Relaxed surfaces of HfPd3 (P63/mmc)

Miller indices refer to the conventional cell with roughly a = 5.6 Å, c = 9.2 Å. A slab's termination, or an adsorbate's site, needn't be the most stable one. Unless it was free, the lattice is the bulk crystal's, which may come from another functional.

A (0001) slab (8 Hf and 24 Pd atoms), relaxed in r2SCAN with the first 16 atoms held:
32
Lattice="5.6204 0 0 -2.8102 4.8674 0 0 0 31.1477" pbc="T T F"
Pd 1.426 0.823 12.114
Pd 4.195 0.823 12.114
Hf 0 3.245 12.114
Pd 2.81 3.221 12.114
Hf 0 0 14.42
Pd 2.81 0 14.42
Pd -1.405 2.434 14.42
Pd 1.405 2.434 14.42
Pd 0 1.646 16.727
Hf 2.81 1.622 16.727
Pd -1.385 4.044 16.727
Pd 1.385 4.044 16.727
Hf 0 0 19.034
Pd 2.81 0 19.034
Pd -1.405 2.434 19.034
Pd 1.405 2.434 19.034
Pd 0 1.604 7.522
Pd -1.421 4.066 7.522
Pd 1.421 4.066 7.522
Hf 2.81 1.622 7.624
Hf 0 0 9.734
Pd -1.401 2.436 9.819
Pd 1.401 2.436 9.819
Pd 0 4.863 9.819
Pd 1.426 0.823 21.316
Pd 4.194 0.823 21.316
Pd 2.81 3.221 21.316
Hf 0 3.245 21.486
Hf 0 0 23.461
Pd -1.387 2.444 23.658
Pd 1.387 2.444 23.658
Pd 0 4.847 23.658

A (10-10) slab (12 Hf and 36 Pd atoms), relaxed in r2SCAN with the first 16 atoms held:
48
Lattice="5.6204 0 0 0 9.2273 0 0 0 28.8029" pbc="T T F"
Hf 0 2.307 12.367
Pd 2.81 2.307 12.391
Pd 1.405 0 13.179
Pd 4.215 0 13.179
Pd 1.405 4.614 13.179
Pd 4.215 4.614 13.179
Pd 0 6.92 13.966
Hf 2.81 6.92 13.99
Pd 1.426 2.307 14.789
Pd 4.195 2.307 14.789
Hf 0 0 15.612
Pd 2.81 0 15.612
Hf 0 4.614 15.612
Pd 2.81 4.614 15.612
Pd 1.426 6.92 16.435
Pd 4.195 6.92 16.435
Pd 0 2.307 7.64
Hf 2.81 2.307 7.736
Pd 1.417 4.631 8.316
Pd 4.204 4.631 8.316
Pd 1.417 9.21 8.316
Pd 4.204 9.21 8.316
Pd 2.81 6.92 8.969
Hf 0 6.92 9.144
Pd 1.399 2.307 9.971
Pd 4.222 2.307 9.971
Hf 2.81 4.652 10.658
Hf 2.81 9.189 10.658
Pd 0 4.628 10.753
Pd 0 9.213 10.753
Pd 1.383 6.92 11.555
Pd 4.237 6.92 11.555
Pd 0 2.307 17.263
Hf 2.81 2.307 17.356
Pd 1.399 0.002 18.035
Pd 4.221 0.002 18.035
Pd 1.399 4.612 18.035
Pd 4.221 4.612 18.035
Pd 2.81 6.92 18.789
Hf 0 6.92 18.981
Pd 1.394 2.307 19.72
Pd 4.226 2.307 19.72
Hf 2.81 4.669 20.337
Hf 2.81 9.172 20.337
Pd 0 4.643 20.497
Pd 0 9.198 20.497
Pd 1.404 6.92 21.29
Pd 4.216 6.92 21.29

A (10-11) slab (12 Hf and 36 Pd atoms), relaxed in r2SCAN with the first 16 atoms held:
48
Lattice="5.6204 0 0 2.8102 10.4324 0 0 0 26.4909" pbc="T T F"
Pd 1.385 3.466 11.805
Pd 4.236 3.466 11.805
Pd 1.405 0.674 12.153
Pd 4.215 0.674 12.153
Hf 2.81 5.89 12.153
Pd 5.62 5.89 12.153
Pd 4.236 8.315 12.502
Pd 7.005 8.315 12.502
Hf 2.81 2.336 13.947
Pd 5.62 2.347 13.926
Pd 1.405 4.755 14.306
Pd 4.215 4.755 14.306
Hf 2.81 9.971 14.306
Pd 5.62 9.971 14.306
Pd 2.81 7.163 14.686
Hf 5.62 7.174 14.665
Pd 4.217 5.826 7.562
Pd 7.024 5.826 7.562
Pd 1.399 2.954 7.909
Pd 4.221 2.954 7.909
Pd 2.81 8.203 7.872
Hf 5.62 8.178 8.027
Pd 1.387 0.15 8.188
Pd 4.234 0.15 8.188
Hf 5.62 4.586 9.519
Pd 2.81 4.642 9.634
Hf 2.81 1.85 9.941
Pd 5.62 1.794 9.996
Pd 4.21 7.032 10.033
Pd 7.031 7.032 10.033
Hf 2.81 9.477 10.256
Pd 5.62 9.436 10.403
Pd 1.418 1.183 16.12
Pd 4.203 1.183 16.12
Pd 2.81 3.622 16.46
Hf 5.62 3.563 16.542
Pd 4.212 8.84 16.485
Pd 7.029 8.84 16.485
Pd 4.198 6.057 16.822
Pd 7.043 6.057 16.822
Pd 2.81 0.043 18.223
Hf 5.62 0.085 18.219
Hf 5.62 7.701 18.518
Pd 2.81 7.686 18.624
Pd 1.393 2.495 18.65
Pd 4.228 2.495 18.65
Hf 2.81 4.884 18.827
Pd 5.62 4.894 18.951

A (20-21) slab (20 Hf and 60 Pd atoms), relaxed in r2SCAN with the first 32 atoms held:
80
Lattice="5.6204 0 0 2.8102 19.0857 0 0 0 25.7971" pbc="T T F"
Pd 1.405 2.599 11.237
Pd 4.215 2.599 11.237
Hf 2.81 12.142 11.237
Pd 5.62 12.142 11.237
Pd 2.81 9.492 12.241
Hf 5.62 9.498 12.218
Pd 4.236 19.043 12.206
Pd 7.005 19.043 12.206
Pd 1.405 7.06 12.414
Pd 4.215 7.06 12.414
Hf 2.81 16.603 12.414
Pd 5.62 16.603 12.414
Hf 2.81 4.623 12.61
Pd 5.62 4.629 12.587
Pd 4.236 14.163 12.622
Pd 7.005 14.163 12.622
Pd 2.81 1.978 13.591
Hf 5.62 1.978 13.591
Pd 4.215 11.521 13.591
Pd 7.026 11.521 13.591
Pd 1.426 8.88 14.56
Pd 4.195 8.88 14.56
Pd 2.81 18.414 14.594
Hf 5.62 18.42 14.571
Pd 2.81 6.439 14.767
Hf 5.62 6.439 14.767
Pd 4.215 15.982 14.767
Pd 7.026 15.982 14.767
Pd 5.62 13.551 14.94
Pd 1.426 3.999 14.975
Pd 4.195 3.999 14.975
Hf 2.81 13.545 14.963
Pd 1.388 1.222 7.536
Pd 4.232 1.222 7.536
Pd 5.62 10.673 7.637
Pd 1.423 8.24 7.698
Pd 4.198 8.24 7.698
Hf 2.81 10.707 7.733
Pd 2.81 17.896 7.723
Pd 2.81 5.839 7.918
Hf 5.62 17.864 7.884
Hf 5.62 5.906 8.029
Pd 4.219 15.487 7.966
Pd 7.022 15.487 7.966
Pd 5.62 3.32 8.756
Pd 4.203 12.759 8.842
Pd 7.038 12.759 8.842
Hf 2.81 3.163 8.907
Hf 5.62 0.595 9.761
Pd 2.81 0.564 9.928
Pd 4.227 10.099 9.894
Pd 7.014 10.099 9.894
Hf 2.81 7.673 9.972
Pd 5.62 7.653 10.077
Pd 4.202 17.234 10.098
Pd 7.039 17.234 10.098
Pd 2.81 14.777 10.239
Hf 5.62 14.776 10.162
Pd 1.385 5.211 10.267
Pd 4.235 5.211 10.267
Pd 1.405 1.366 15.915
Pd 4.216 1.366 15.915
Pd 2.81 10.922 15.928
Hf 5.62 10.869 15.977
Hf 2.81 8.283 16.879
Pd 4.199 17.793 16.946
Pd 7.042 17.793 16.946
Pd 5.62 8.171 16.996
Hf 5.62 15.306 16.982
Pd 1.392 5.805 17.115
Pd 4.228 5.805 17.115
Pd 2.81 15.33 17.098
Hf 5.62 3.403 17.232
Pd 2.81 3.305 17.294
Pd 4.189 12.944 17.308
Pd 7.052 12.944 17.308
Hf 2.81 0.668 18.053
Pd 5.62 0.878 18.214
Pd 4.202 10.237 18.159
Pd 7.038 10.237 18.159
